Relaxed structures from a DFT study of an O vacancy near the interface of amorphous Al2O3 on amorphous InGaZn4O7

They can include metastable forms and reference structures, such as a clean host or a free molecule. Learned potentials proposed many of the starting structures, and made any amorphous part.

A periodic cell (Al52Ga11In11O154Zn44), relaxed in r2SCAN:
272
Lattice="11 0 0 0 11 0 0 0 25.5228" pbc="T T T"
O 5.6 4.131 0.071
Zn 3.591 4.435 0.068
O 8.555 7.715 0.127
Zn 0.548 1.324 0.279
Al 10.595 4.551 0.314
Zn 5.061 8.6 0.397
Ga 6.642 0.498 0.496
Zn 2.118 6.976 0.48
O 7.08 9.746 0.533
Zn 10.447 7.835 0.658
In 7.478 5.674 0.756
O 3.205 8.845 0.827
O 5.971 7.152 1.349
O 2.965 5.591 1.443
Zn 8.607 2.24 1.459
O 3.97 1.877 1.647
O 10.393 1.493 1.826
O 6.859 1.32 2.11
O 7.722 3.889 2.097
O 10.81 4.424 2.098
O 0.876 7.54 2.119
In 7.736 8.396 2.109
In 5.682 3.146 2.367
Zn 4.447 6.486 2.409
O 8.576 6.495 2.491
Zn 1.331 5.585 2.628
Zn 2.381 8.892 2.725
O 1.705 10.696 2.787
Zn 10.765 10.833 2.827
O 9.563 9.28 2.94
Ga 3.058 0.948 3.027
Zn 0.315 2.729 3.173
O 4.867 4.85 3.345
Zn 10.564 7.691 3.633
O 3.812 7.879 3.64
O 6.967 9.542 3.636
In 8.938 4.773 3.651
Zn 6.339 0.556 3.843
O 2.165 2.422 3.764
O 4.411 10.95 3.77
O 5.461 2.443 4.436
O 1.939 5.448 4.48
Zn 5.264 8.953 4.462
Ga 8.669 9.978 4.603
O 10.186 3.31 4.706
In 3.399 3.82 4.746
O 10.307 0.123 4.783
Zn 5.745 5.758 4.852
O 0.993 8.406 4.87
O 9.957 6.303 4.998
Zn 2.633 7.253 5.116
O 7.693 0.41 5.338
O 7.57 5.007 5.289
Zn 0.976 10.327 5.427
Zn 4.364 0.626 5.635
O 6.383 7.401 5.57
In 0.358 4.783 5.792
O 8.962 8.636 5.833
Zn 9.459 1.591 5.874
Ga 8.159 6.852 5.91
O 4.688 4.662 6.119
O 2.518 0.287 6.154
In 6.484 3.249 6.198
O 5.046 9.792 6.216
In 10.799 7.945 6.646
O 1.919 3.582 6.665
O 3.333 7.72 6.847
Zn 6.669 10.806 6.91
Zn 1.579 1.669 7.024
O 5.46 1.465 7.066
O 8.235 2.448 7.146
Zn 5.426 8.151 7.24
Zn 3.009 9.64 7.323
O 0.85 9.549 7.422
O 0.634 6.172 7.454
O 10.76 1.485 7.574
O 8.765 6.851 7.737
Zn 4.724 5.12 7.995
Zn 2.408 6.813 8.239
O 6.286 4.027 8.25
O 6.792 9.606 8.422
Zn 9.738 2.875 8.507
Ga 2.024 3.853 8.527
Zn 4.274 1.2 8.565
O 5.637 6.76 8.551
Zn 0.089 10.855 8.627
Zn 7.031 2.311 8.772
Zn 7.34 5.621 8.839
O 2.63 2.149 8.943
Zn 10.288 5.712 8.925
O 3.914 10.315 8.937
In 8.397 8.496 9.12
O 3.165 5.13 9.168
O 0.447 3.999 9.435
O 8.836 4.471 9.351
O 9.568 10.133 9.714
O 5.718 1.397 9.947
O 2.422 7.727 9.885
O 8.612 2.035 10.074
Zn 5.742 10.232 10.06
O 10.468 7.142 10.242
O 1.205 10.98 10.253
O 7.56 7.093 10.435
Zn 5.56 7.302 10.394
In 2.887 9.626 10.671
Ga 8.602 0.37 10.826
In 2.167 1.718 10.984
Ga 1.107 7.264 11.042
Ga 8.461 3.683 11.082
Zn 3.502 5.134 11.186
O 4.801 8.859 11.268
Ga 5.451 2.482 11.379
O 6.644 3.905 11.375
Zn 0.429 4.4 11.369
Zn 10.845 10.009 11.385
O 7.201 10.382 11.362
O 3.765 3.222 11.661
Zn 9.021 6.945 11.703
O 3.475 0.327 11.845
O 9.627 4.953 11.851
O 4.963 6.149 11.948
O 1.719 5.775 12.064
O 1.197 8.805 12.05
O 9.801 0.392 12.228
O 0.749 2.666 12.196
O 9.372 8.585 12.721
Zn 6.503 5.33 12.754
O 8.479 2.638 12.873
Zn 4.745 7.843 12.967
Zn 7.747 9.574 13.009
O 5.648 1.624 13.129
Ga 10.2 1.974 13.136
Al 4.132 0.543 13.432
O 8 6.195 13.686
Zn 0.022 8.559 13.668
Zn 9.681 5.287 13.787
Zn 4.271 3.31 13.893
O 3.025 7.513 13.882
Al 2.006 6.07 13.97
Ga 7.102 2.463 14.061
Zn 1.588 2.682 14.143
O 6.316 8.272 14.168
O 3.22 1.668 14.343
O 6.166 4.095 14.328
O 2.697 4.443 14.265
O 0.255 6.655 14.277
O 4.223 9.974 14.327
O 10.519 3.731 14.397
O 0.205 1.273 14.47
O 7.179 10.606 14.602
O 1.241 9.601 14.826
Al 2.864 8.908 14.919
Al 7.588 7.308 14.997
Al 5.77 9.724 15.252
Al 0.374 10.969 15.538
O 7.761 1.912 15.722
Al 8.119 0.206 15.917
O 9.044 7.808 15.905
O 9.697 10.433 15.912
Al 5.879 4.75 16.045
O 4.378 5.707 16.037
O 4.548 3.267 16.117
Al 10.724 3.754 16.108
Al 2.974 4.412 16.144
O 1.868 6.022 16.084
Al 0.222 6.695 16.092
O 1.465 3.241 16.275
O 6.933 6.368 16.36
O 5.24 0.143 16.543
O 10.095 5.413 16.603
O 3.199 8.396 16.575
O 6.349 8.915 16.737
Al 9.756 8.993 16.946
Al 4.752 1.781 17.013
O 7.363 4.161 17.011
O 0.946 0.397 17.085
O 0.349 8.21 17.083
O 9.835 2.799 17.233
Al 8.46 5.498 17.439
Al 3.454 6.49 17.373
Al 1.548 1.938 17.491
Al 7.88 2.526 17.481
O 7.649 0.115 17.666
Al 1.955 8.661 17.799
O 3.231 1.546 17.924
Al 6.407 7.511 17.862
O 3.066 4.697 17.963
Al 6.012 10.292 17.965
O 6.056 2.339 18.148
O 4.983 6.605 18.446
O 9.452 9.576 18.575
O 7.796 6.67 18.721
O 2.388 7.191 18.654
O 1.03 2.867 18.908
O 2.444 9.921 18.903
O 9.142 4.622 19.039
O 8.644 1.996 19.097
Al 10.123 3.085 19.067
O 5.961 8.874 19.097
Al 8.743 0.24 19.157
Al 3.32 0.416 19.273
O 5.069 0.179 19.356
Al 2.389 4.08 19.443
Al 5.592 3.026 19.673
O 6.308 4.641 20.033
Al 7.958 5.435 20.026
O 3.806 3.029 20.122
O 1.018 5.213 20.072
Al 5.067 5.929 20.058
Al 10.327 9.387 20.062
O 0.724 8.376 20.183
O 10.43 0.172 20.288
Al 1.917 6.784 20.311
O 7.668 10.859 20.523
O 3.465 5.579 20.64
Al 5.032 8.674 20.567
Al 1.93 9.618 20.652
O 2.516 0.297 20.876
Al 6.047 0.362 20.918
O 10.462 2.98 20.903
O 3.244 8.433 21.063
O 5.821 2.085 21.153
O 5.753 7.154 21.163
O 9.217 8.988 21.306
Al 0.436 4.32 21.469
Al 10.693 1.384 21.639
O 8.574 5.854 21.643
O 5.263 9.974 21.687
Al 4.186 2.597 21.869
O 2.073 3.758 22.063
O 1.807 6.654 22.148
Al 9.013 7.5 22.18
Al 8.373 10.449 22.163
O 0.982 9.936 22.414
O 9.201 1.077 22.497
Al 3.204 5.303 22.526
Al 2.305 0.315 22.706
O 3.924 1.14 22.832
O 4.643 4.081 22.761
O 1.014 1.581 22.887
O 10.614 4.912 22.926
Al 2.964 8.013 22.878
O 6.831 0.3 22.973
Al 5.97 7.224 23.036
O 7.581 8.027 22.971
O 7.537 3.404 23.188
O 4.213 6.77 23.193
O 10.437 7.562 23.203
Al 8.686 4.853 23.308
Al 5.059 10.51 23.431
Al 7.894 1.692 23.495
O 3.27 9.784 23.527
Al 10.751 9.285 23.615
Al 0.745 6.335 23.673
Al 1.627 3.255 23.811
O 6.837 5.774 23.767
O 9.057 9.871 23.769
Al 6.029 4.216 23.87
O 2.196 5.09 24.082
O 5.723 8.822 24.111
O 1.88 7.85 24.284
Al 7.734 8.89 24.566
O 3.066 2.795 24.739
O 5.042 0.384 25.079
O 0.362 3.141 25.082
O 8.976 4.729 25.09
Al 2.144 9.565 25.105
O 7.945 1.546 25.224
O 2.166 0.374 25.283
O 0.32 9.521 25.278
O 0.242 6.137 25.411
Al 3.628 1.367 25.519

A periodic cell (Al52Ga11In11O154Zn44, charge +2), relaxed in r2SCAN:
272
Lattice="11 0 0 0 11 0 0 0 25.5228" pbc="T T T"
Al 3.63 1.384 0.063
O 5.559 3.978 0.131
Zn 3.582 4.426 0.071
O 8.583 7.765 0.143
Zn 0.553 1.345 0.282
Al 10.629 4.577 0.33
Zn 2.159 6.985 0.439
Zn 5.067 8.629 0.392
Ga 6.659 0.539 0.491
O 7.107 9.791 0.534
Zn 10.484 7.867 0.642
In 7.545 5.792 0.661
O 3.205 8.836 0.837
Zn 8.623 2.288 1.43
O 2.982 5.615 1.439
O 6.001 7.199 1.375
O 3.978 1.903 1.71
O 10.407 1.541 1.855
O 7.773 3.971 2.046
O 6.888 1.369 2.108
O 10.832 4.458 2.117
O 0.88 7.568 2.129
In 7.751 8.45 2.101
In 5.721 3.205 2.291
Zn 4.462 6.526 2.389
O 8.648 6.567 2.495
Zn 1.351 5.643 2.611
Zn 2.376 8.902 2.714
Zn 10.761 10.869 2.822
O 9.567 9.333 2.925
O 1.7 10.697 2.951
Ga 3.063 0.964 3.06
Zn 0.329 2.763 3.183
O 4.881 4.886 3.315
In 8.953 4.822 3.63
Zn 10.523 7.711 3.618
O 3.816 7.9 3.641
O 6.96 9.585 3.619
Zn 6.318 0.629 3.849
O 2.168 2.444 3.796
O 4.416 10.989 3.819
O 5.511 2.522 4.379
O 1.97 5.455 4.456
Zn 5.292 8.948 4.457
Ga 8.65 10.012 4.579
O 10.204 3.358 4.706
In 3.443 3.835 4.684
O 10.289 0.151 4.786
Zn 5.748 5.757 4.835
O 0.96 8.38 4.881
O 9.985 6.282 5.002
Zn 2.631 7.283 5.106
O 7.679 0.43 5.34
O 7.581 5.027 5.269
Zn 0.964 10.307 5.369
O 6.364 7.393 5.564
Zn 4.316 0.521 5.7
O 8.961 8.61 5.727
In 0.394 4.805 5.755
Zn 9.447 1.575 5.903
Ga 8.136 6.862 5.905
O 4.669 4.667 6.097
O 2.467 0.244 6.189
In 6.473 3.243 6.181
O 5.09 9.764 6.21
In 10.751 7.92 6.643
O 1.873 3.581 6.656
O 3.292 7.735 6.849
Zn 6.671 10.807 6.915
O 5.422 1.464 7.029
Zn 1.565 1.659 7.035
O 8.222 2.463 7.134
Zn 5.391 8.163 7.257
O 0.613 6.145 7.431
O 0.77 9.528 7.423
Zn 2.869 9.604 7.411
O 10.74 1.491 7.573
O 8.804 6.92 7.712
Zn 4.709 5.116 7.983
O 6.274 4.033 8.212
Zn 2.386 6.789 8.23
O 6.798 9.612 8.427
Zn 9.731 2.867 8.528
Ga 2.005 3.843 8.519
O 5.628 6.756 8.533
Zn 4.268 1.188 8.565
Zn 0.066 10.861 8.636
Zn 7.024 2.337 8.777
O 2.605 2.132 8.897
Zn 7.318 5.621 8.859
Zn 10.273 5.715 8.941
O 3.887 10.303 8.926
O 3.146 5.127 9.136
In 8.389 8.51 9.173
O 8.816 4.473 9.324
O 0.423 4.001 9.412
O 9.552 10.151 9.708
O 2.378 7.744 9.846
O 5.715 1.396 9.927
O 8.595 2.041 10.062
Zn 5.729 10.23 10.066
O 10.44 7.163 10.222
O 1.199 10.981 10.24
O 7.547 7.069 10.418
Zn 5.54 7.288 10.387
In 2.876 9.617 10.689
Ga 8.586 0.381 10.835
In 2.168 1.709 10.973
Ga 1.084 7.273 11.028
Ga 8.442 3.683 11.084
Zn 3.481 5.122 11.204
O 6.622 3.914 11.341
O 4.793 8.847 11.253
O 7.2 10.361 11.35
Ga 5.429 2.485 11.365
Zn 0.422 4.396 11.366
Zn 10.832 10.023 11.4
O 3.73 3.203 11.563
Zn 8.999 6.94 11.719
O 3.488 0.322 11.828
O 9.618 4.952 11.823
O 4.953 6.144 11.931
O 1.704 5.777 12.028
O 1.194 8.811 12.032
O 9.794 0.415 12.216
O 0.748 2.666 12.171
O 9.376 8.612 12.671
O 8.466 2.64 12.845
Zn 6.485 5.322 12.754
Zn 4.75 7.836 12.973
Zn 7.742 9.574 13.018
O 5.638 1.646 13.114
Ga 10.197 1.994 13.138
Al 4.137 0.528 13.423
O 8 6.207 13.651
Zn 0.01 8.553 13.656
Zn 9.671 5.276 13.771
O 3.017 7.507 13.852
Zn 4.304 3.279 13.97
Al 1.996 6.065 13.977
Ga 7.109 2.464 14.057
Zn 1.603 2.672 14.123
O 2.722 4.434 14.22
O 0.224 6.644 14.224
O 6.323 8.264 14.172
O 3.224 1.651 14.334
O 6.189 4.102 14.334
O 4.228 9.959 14.319
O 0.225 1.258 14.436
O 10.491 3.708 14.376
O 7.169 10.61 14.595
O 1.237 9.579 14.811
Al 2.864 8.89 14.909
Al 7.603 7.299 14.995
Al 5.77 9.717 15.263
Al 0.373 10.956 15.511
O 7.76 1.913 15.713
Al 8.116 0.206 15.911
O 9.09 7.799 15.86
O 9.693 10.43 15.896
O 4.394 5.718 16.019
O 1.835 6.011 15.999
Al 0.182 6.699 16.048
O 4.558 3.268 16.112
Al 10.716 3.745 16.091
Al 2.964 4.439 16.108
Al 5.896 4.755 16.059
O 1.464 3.24 16.237
O 6.969 6.366 16.373
O 5.242 0.135 16.544
O 10.087 5.399 16.587
O 3.209 8.369 16.564
O 6.38 8.913 16.747
Al 9.764 8.991 16.932
Al 4.762 1.78 17.018
O 7.365 4.151 17.037
O 0.95 0.381 17.054
O 0.351 8.194 17.071
O 9.832 2.79 17.223
Al 1.55 1.923 17.439
Al 3.511 6.5 17.383
Al 7.878 2.505 17.489
Al 8.474 5.477 17.461
O 7.65 0.138 17.664
Al 1.954 8.632 17.783
O 3.228 1.553 17.909
O 3.064 4.72 17.913
Al 6.442 7.512 17.886
Al 6.018 10.289 17.97
O 6.055 2.338 18.164
O 5.025 6.585 18.459
O 9.434 9.559 18.563
O 2.414 7.179 18.65
O 7.824 6.658 18.75
O 1.034 2.851 18.86
O 2.424 9.909 18.874
O 8.663 1.989 19.107
Al 10.138 3.068 19.054
O 9.178 4.616 19.064
O 5.967 8.872 19.112
Al 8.744 0.23 19.16
Al 3.304 0.398 19.236
O 5.052 0.173 19.343
Al 2.39 4.038 19.347
Al 5.594 3.05 19.683
O 3.807 3.084 20.094
O 6.336 4.65 20.065
O 1.102 5.165 20.069
Al 7.989 5.415 20.057
Al 5.114 5.955 20.097
Al 10.288 9.325 20.061
O 0.712 8.347 20.169
O 10.402 0.117 20.316
Al 1.967 6.764 20.313
O 7.646 10.877 20.523
Al 5.045 8.693 20.596
Al 1.898 9.614 20.613
O 3.519 5.642 20.694
O 2.485 0.306 20.836
Al 6.018 0.391 20.896
O 10.525 2.944 20.894
O 3.238 8.467 21.063
O 5.783 2.106 21.163
O 5.774 7.183 21.218
O 9.156 8.939 21.297
Al 0.551 4.247 21.448
Al 10.697 1.348 21.642
O 8.58 5.796 21.72
O 5.25 10.014 21.7
Al 4.12 2.664 21.872
O 2.175 3.695 22.095
O 1.805 6.656 22.149
Al 8.371 10.47 22.143
Al 8.985 7.476 22.223
O 0.985 9.917 22.388
O 9.191 1.106 22.492
Al 3.252 5.346 22.549
Al 2.315 0.32 22.648
O 3.903 1.173 22.82
O 4.67 4.113 22.804
O 1.007 1.555 22.92
O 10.724 4.832 22.911
Al 2.93 8.067 22.862
O 6.834 0.318 23.004
Al 5.929 7.254 23.117
O 7.574 7.969 23.051
O 7.566 3.453 23.218
O 4.173 6.842 23.226
O 10.434 7.535 23.213
Al 8.888 4.728 23.258
Al 5.053 10.573 23.436
Al 7.886 1.712 23.49
Al 10.766 9.27 23.599
O 3.242 9.845 23.555
Al 0.775 6.341 23.665
O 9.07 9.869 23.734
Al 1.632 3.251 23.829
Al 6.036 4.224 23.943
O 6.648 5.853 24.042
O 2.217 5.097 24.09
O 5.716 8.888 24.124
O 1.857 7.889 24.277
Al 7.744 8.93 24.565
O 3.033 2.779 24.787
O 9.038 4.769 25.049
O 5.045 0.429 25.104
O 0.36 3.152 25.104
Al 2.143 9.6 25.124
O 7.975 1.577 25.222
O 0.312 9.555 25.271
O 0.278 6.155 25.419
O 2.178 0.37 25.484

A periodic cell (Al52Ga11In11O154Zn44, charge +2), relaxed in HSE06:
272
Lattice="11 0 0 0 11 0 0 0 25.5228" pbc="T T T"
Al 3.634 1.382 0.028
O 5.556 3.964 0.118
Zn 3.586 4.423 0.057
O 8.593 7.777 0.138
Zn 0.557 1.355 0.254
Al 10.642 4.589 0.303
Zn 2.16 6.997 0.416
Zn 5.08 8.634 0.37
Ga 6.662 0.538 0.469
O 7.105 9.789 0.511
Zn 10.499 7.882 0.618
In 7.566 5.808 0.655
O 3.21 8.839 0.801
Zn 8.629 2.283 1.413
O 2.99 5.631 1.413
O 6.011 7.206 1.356
O 3.986 1.898 1.676
O 10.422 1.545 1.839
O 7.789 3.975 2.033
O 6.887 1.369 2.082
O 10.853 4.471 2.084
O 0.883 7.577 2.121
In 7.758 8.456 2.079
In 5.744 3.209 2.264
Zn 4.466 6.537 2.37
O 8.621 6.566 2.483
Zn 1.363 5.657 2.591
Zn 2.388 8.921 2.677
Zn 10.774 10.878 2.824
O 9.564 9.342 2.909
O 1.715 10.717 2.897
Ga 3.071 0.98 3.032
Zn 0.334 2.787 3.16
O 4.891 4.888 3.283
In 8.953 4.833 3.62
Zn 10.53 7.733 3.616
O 3.814 7.912 3.625
O 6.962 9.583 3.589
O 4.412 0.032 3.829
Zn 6.313 0.656 3.843
O 2.192 2.467 3.771
O 5.566 2.558 4.347
O 1.982 5.458 4.444
Zn 5.313 8.939 4.445
In 3.463 3.857 4.629
Ga 8.637 10.004 4.557
O 10.214 3.388 4.678
O 10.273 0.145 4.778
Zn 5.766 5.723 4.825
O 0.948 8.386 4.895
O 10.001 6.279 4.98
Zn 2.626 7.309 5.093
O 7.673 0.411 5.333
O 7.598 5.037 5.266
Zn 0.912 10.296 5.422
O 6.346 7.378 5.55
Zn 4.258 0.469 5.716
In 0.406 4.812 5.731
O 8.957 8.589 5.684
Zn 9.42 1.548 5.919
Ga 8.118 6.864 5.888
O 4.66 4.645 6.076
O 2.417 0.226 6.229
In 6.455 3.223 6.182
O 5.095 9.747 6.193
In 10.723 7.891 6.628
O 1.831 3.588 6.68
O 3.258 7.738 6.86
Zn 6.638 10.816 6.906
O 5.377 1.462 7.007
Zn 1.544 1.676 7.055
O 8.191 2.447 7.135
Zn 5.343 8.142 7.235
O 0.584 6.136 7.423
O 0.708 9.497 7.437
Zn 2.801 9.591 7.458
O 10.714 1.473 7.584
O 8.784 6.948 7.697
Zn 4.701 5.12 7.966
O 6.268 4.042 8.19
Zn 2.349 6.785 8.241
O 6.784 9.653 8.443
Zn 9.71 2.853 8.54
Ga 1.984 3.847 8.535
O 5.623 6.759 8.53
Zn 4.251 1.189 8.569
Zn 0.039 10.845 8.655
Zn 7.009 2.364 8.798
Zn 7.317 5.627 8.845
O 2.583 2.138 8.914
O 3.857 10.308 8.934
Zn 10.272 5.707 8.964
O 3.138 5.127 9.124
In 8.346 8.525 9.142
O 8.802 4.47 9.332
O 0.413 4.005 9.436
O 9.523 10.132 9.721
O 5.695 1.412 9.93
O 2.369 7.756 9.851
O 8.579 2.042 10.079
Zn 5.722 10.248 10.088
O 1.192 10.971 10.249
O 10.469 7.132 10.254
O 7.555 7.091 10.403
Zn 5.542 7.287 10.39
In 2.871 9.619 10.699
Ga 8.581 0.38 10.845
In 2.158 1.697 10.98
Ga 8.436 3.681 11.099
Ga 1.105 7.267 11.054
Zn 3.487 5.112 11.218
O 4.783 8.849 11.25
Ga 5.416 2.478 11.384
O 6.621 3.896 11.368
Zn 0.415 4.395 11.394
Zn 10.818 9.997 11.399
O 7.186 10.396 11.383
O 3.72 3.192 11.554
Zn 9.007 6.954 11.707
O 3.476 0.32 11.84
O 9.604 4.946 11.84
O 4.96 6.146 11.935
O 1.715 5.772 12.049
O 1.199 8.81 12.044
O 9.804 0.417 12.204
O 0.749 2.655 12.176
O 9.386 8.616 12.681
Zn 6.482 5.314 12.776
O 8.474 2.633 12.872
Zn 4.744 7.842 12.975
Zn 7.749 9.578 13.029
O 5.628 1.649 13.133
Ga 10.202 1.98 13.139
Al 4.125 0.531 13.434
O 7.993 6.214 13.671
Zn 0.023 8.551 13.674
Zn 9.668 5.284 13.788
O 3.018 7.514 13.871
Zn 4.306 3.265 14.015
Al 2.007 6.067 14.003
Ga 7.112 2.455 14.074
Zn 1.591 2.681 14.139
O 2.731 4.438 14.242
O 0.238 6.649 14.249
O 6.323 8.274 14.176
O 3.211 1.652 14.335
O 4.226 9.966 14.334
O 10.517 3.726 14.387
O 6.191 4.09 14.353
O 0.209 1.264 14.457
O 7.177 10.61 14.614
O 1.24 9.595 14.832
Al 2.862 8.897 14.926
Al 7.593 7.307 15.01
Al 5.773 9.723 15.269
Al 0.374 10.969 15.534
O 7.763 1.906 15.733
Al 8.115 0.2 15.934
O 9.069 7.811 15.881
O 9.698 10.435 15.916
O 4.397 5.709 16.033
O 1.849 6.011 16.019
O 4.564 3.261 16.135
Al 10.73 3.761 16.099
Al 2.972 4.436 16.127
Al 5.899 4.753 16.072
Al 0.2 6.696 16.067
O 1.472 3.25 16.254
O 6.962 6.365 16.381
O 5.251 0.14 16.555
O 10.091 5.411 16.596
O 3.204 8.366 16.573
O 6.361 8.906 16.75
Al 9.766 8.991 16.941
Al 4.777 1.778 17.044
O 7.371 4.158 17.037
O 0.952 0.405 17.069
O 0.351 8.193 17.076
O 9.84 2.816 17.227
Al 3.507 6.498 17.386
Al 1.561 1.938 17.457
Al 7.897 2.522 17.491
Al 8.476 5.483 17.466
O 7.652 0.11 17.677
Al 1.952 8.627 17.791
O 3.237 1.553 17.921
O 3.072 4.721 17.927
Al 6.437 7.509 17.888
Al 6.022 10.282 17.973
O 6.073 2.345 18.175
O 5.019 6.593 18.464
O 9.454 9.562 18.572
O 2.411 7.175 18.651
O 7.821 6.656 18.751
O 1.043 2.864 18.873
O 2.431 9.906 18.873
O 8.684 1.979 19.089
Al 10.145 3.075 19.053
O 9.169 4.614 19.067
O 5.974 8.87 19.114
Al 8.752 0.223 19.159
Al 3.314 0.389 19.235
O 5.061 0.172 19.34
Al 2.403 4.051 19.368
Al 5.6 3.052 19.689
O 3.819 3.087 20.101
O 6.333 4.654 20.066
O 1.099 5.173 20.067
Al 7.983 5.417 20.055
Al 5.111 5.957 20.095
Al 10.3 9.335 20.07
O 0.722 8.355 20.165
O 10.402 0.121 20.324
Al 1.967 6.765 20.31
O 7.655 10.881 20.521
Al 5.053 8.691 20.592
Al 1.912 9.613 20.611
O 3.517 5.633 20.684
O 2.498 0.3 20.83
Al 6.028 0.391 20.892
O 10.521 2.95 20.89
O 3.249 8.463 21.053
O 5.792 2.104 21.162
O 5.774 7.181 21.215
O 9.161 8.94 21.294
Al 0.548 4.253 21.44
Al 10.699 1.356 21.637
O 8.579 5.799 21.714
O 5.257 10.016 21.688
Al 4.135 2.662 21.871
O 2.171 3.704 22.081
O 1.812 6.657 22.137
Al 8.385 10.479 22.135
Al 8.988 7.477 22.217
O 0.993 9.922 22.376
O 9.197 1.111 22.492
Al 3.25 5.343 22.538
Al 2.319 0.323 22.639
O 3.905 1.175 22.815
O 4.672 4.11 22.803
Al 2.941 8.063 22.846
O 1.013 1.56 22.898
O 10.722 4.84 22.899
O 6.842 0.319 22.987
Al 5.933 7.25 23.11
O 7.581 7.955 23.05
O 7.57 3.458 23.218
O 4.177 6.835 23.214
O 10.442 7.535 23.193
Al 8.89 4.735 23.25
Al 5.058 10.567 23.42
Al 7.886 1.715 23.477
O 3.25 9.841 23.53
Al 0.781 6.343 23.646
Al 10.776 9.265 23.575
O 9.078 9.864 23.718
Al 1.634 3.26 23.809
Al 6.04 4.227 23.941
O 6.645 5.854 24.047
O 2.217 5.1 24.074
O 5.72 8.886 24.099
O 1.861 7.894 24.25
Al 7.752 8.929 24.55
O 3.022 2.782 24.774
O 9.045 4.787 25.037
O 5.05 0.425 25.082
O 0.358 3.16 25.075
Al 2.149 9.603 25.089
O 7.975 1.574 25.204
O 0.322 9.555 25.242
O 2.18 0.373 25.434
O 0.287 6.167 25.397
